Relaxed surfaces of CaSnN2 (I-42d)

Miller indices refer to the conventional cell with roughly a = 5.7 Å, c = 7.7 Å. A slab's termination, or an adsorbate's site, needn't be the most stable one. Unless it was free, the lattice is the bulk crystal's, which may come from another functional.

A (001) slab (12 Ca, 24 N and 12 Sn atoms), relaxed in r2SCAN+rVV10 with the first 20 atoms held:
48
Lattice="5.6656 0 0 0 11.3313 0 0 0 26.6193" pbc="T T F"
N 4.249 1.157 11.376
N 1.416 4.508 11.376
N 4.249 6.823 11.376
N 1.416 10.174 11.376
Sn 2.833 0 12.343
Ca 0 2.833 12.343
Sn 2.833 5.666 12.343
Ca 0 8.498 12.343
N 1.675 1.416 13.31
N 3.99 4.249 13.31
N 1.675 7.082 13.31
N 3.99 9.915 13.31
Ca 0 0 14.276
Sn 2.833 2.833 14.276
Ca 0 5.666 14.276
Sn 2.833 8.498 14.276
N 4.249 1.675 15.243
N 1.416 3.99 15.243
N 4.249 7.341 15.243
N 1.416 9.656 15.243
N 3.003 7.957 7.261
N 2.665 9.041 7.261
Sn 0 2.833 8.238
Sn 0.001 8.499 8.345
Ca 2.891 5.772 8.574
Ca 2.777 11.227 8.574
N 1.159 1.431 9.436
N 4.507 4.234 9.436
N 1.206 7.131 9.535
N 4.46 9.867 9.534
Sn 0.012 5.668 10.394
Sn 5.654 11.329 10.395
Ca 2.833 2.832 10.462
Ca 2.833 8.499 10.598
Ca 2.833 5.665 16.021
Ca 2.833 0.001 16.157
Sn 5.654 2.835 16.224
Sn 0.012 8.496 16.225
N 4.46 4.297 17.085
N 1.206 7.033 17.084
N 1.159 1.401 17.183
N 4.507 9.93 17.183
Ca 2.777 2.937 18.046
Ca 2.891 8.392 18.046
Sn 0.001 5.665 18.275
Sn 0 0 18.381
N 2.665 5.123 19.358
N 3.003 6.207 19.358

A (001) slab (12 Ca, 24 N and 12 Sn atoms), relaxed in r2SCAN+rVV10 with the first 20 atoms held:
48
Lattice="5.6656 0 0 0 11.3313 0 0 0 26.6193" pbc="T T F"
N 4.249 1.157 11.376
N 1.416 4.508 11.376
N 4.249 6.823 11.376
N 1.416 10.174 11.376
Sn 2.833 0 12.343
Ca 0 2.833 12.343
Sn 2.833 5.666 12.343
Ca 0 8.498 12.343
N 1.675 1.416 13.31
N 3.99 4.249 13.31
N 1.675 7.082 13.31
N 3.99 9.915 13.31
Ca 0 0 14.276
Sn 2.833 2.833 14.276
Ca 0 5.666 14.276
Sn 2.833 8.498 14.276
N 4.249 1.675 15.243
N 1.416 3.99 15.243
N 4.249 7.341 15.243
N 1.416 9.656 15.243
N 3.035 7.963 7.435
N 2.631 9.034 7.435
Sn 0.003 2.836 8.242
Sn 0 8.498 8.315
Ca 2.816 5.704 8.582
Ca 2.85 11.292 8.582
N 1.174 1.435 9.443
N 4.491 4.23 9.445
N 1.165 7.123 9.519
N 4.5 9.874 9.518
Sn 0.007 0.008 10.399
Sn 5.659 5.658 10.399
Ca 2.833 2.833 10.475
Ca 2.833 8.499 10.559
Ca 2.833 0 16.144
Ca 2.833 5.665 16.06
Sn 0.007 2.825 16.22
Sn 5.659 8.506 16.221
N 4.5 4.29 17.101
N 1.165 7.041 17.101
N 1.174 1.398 17.176
N 4.491 9.934 17.174
Ca 2.85 2.872 18.038
Ca 2.816 8.46 18.037
Sn 0 5.666 18.305
Sn 0.003 11.328 18.377
N 2.631 5.13 19.184
N 3.035 6.201 19.185

A (001) slab (6 Ca, 12 N and 6 Sn atoms), relaxed in r2SCAN+rVV10 with the first 8 atoms held:
24
Lattice="5.6656 0 0 0 5.6656 0 0 0 25.6527" pbc="T T F"
Ca 0 0 11.376
Sn 2.833 2.833 11.376
N 1.675 1.416 12.343
N 3.99 4.249 12.343
Sn 2.833 0 13.31
Ca 0 2.833 13.31
N 4.249 1.157 14.276
N 1.416 4.508 14.276
Sn 0 0 7.304
Ca 2.833 2.833 7.684
N 1.173 1.375 8.522
N 4.493 4.291 8.522
Sn 0 2.833 9.425
Ca 2.833 0 9.558
N 4.247 1.689 10.408
N 1.419 3.977 10.408
Ca 2.833 2.833 15.14
Sn 0 0 15.254
N 1.166 1.44 16.179
N 4.5 4.226 16.179
Ca 2.833 0 17.145
Sn 0 2.833 17.369
N 3.033 2.296 18.233
N 2.632 3.369 18.233

A (110) slab (12 Ca, 24 N and 12 Sn atoms), relaxed in r2SCAN+rVV10 with the first 22 atoms held:
48
Lattice="5.5677 0 0 -0.3953 11.1283 0 0 0 26.8555" pbc="T T F"
N 4.929 1.959 11.333
N 4.732 7.524 11.333
Sn 0 0 11.516
Ca 2.685 2.782 11.516
Sn -0.198 5.564 11.516
Ca 2.487 8.346 11.516
N 1.783 4.996 11.699
N 1.585 10.56 11.699
N 4.567 4.996 13.336
N 4.369 10.56 13.336
Sn 2.784 0 13.519
Ca -0.099 2.782 13.519
Sn 2.586 5.564 13.519
Ca -0.296 8.346 13.519
N 2.146 1.959 13.702
N 1.948 7.524 13.702
N 2.047 4.741 15.339
N 1.849 10.306 15.339
Ca 0 0 15.522
Sn 2.685 2.782 15.522
Ca -0.198 5.564 15.522
Sn 2.487 8.346 15.522
Sn 2.579 2.529 7.371
Ca 5.256 5.537 7.426
Sn 2.381 8.093 7.371
Ca 5.059 11.101 7.426
N 4.492 1.89 7.881
N 4.295 7.454 7.881
N 1.878 2.289 9.356
N 1.681 7.854 9.356
Sn 5.439 2.734 9.492
Sn 5.241 8.299 9.492
Ca 2.866 0.101 9.568
N 4.913 4.754 9.616
Ca 2.668 5.665 9.568
N 4.716 10.318 9.616
N 4.677 2.221 15.73
N 4.48 7.785 15.73
N 1.851 2.139 17.275
N 1.653 7.703 17.275
Ca 2.641 0.023 17.586
Ca 2.443 5.587 17.586
Sn 5.409 2.321 17.739
Sn 5.211 7.886 17.739
N 4.749 4.598 17.793
N 4.552 10.163 17.793
N 0.02 5.421 18.067
N -0.177 10.985 18.067
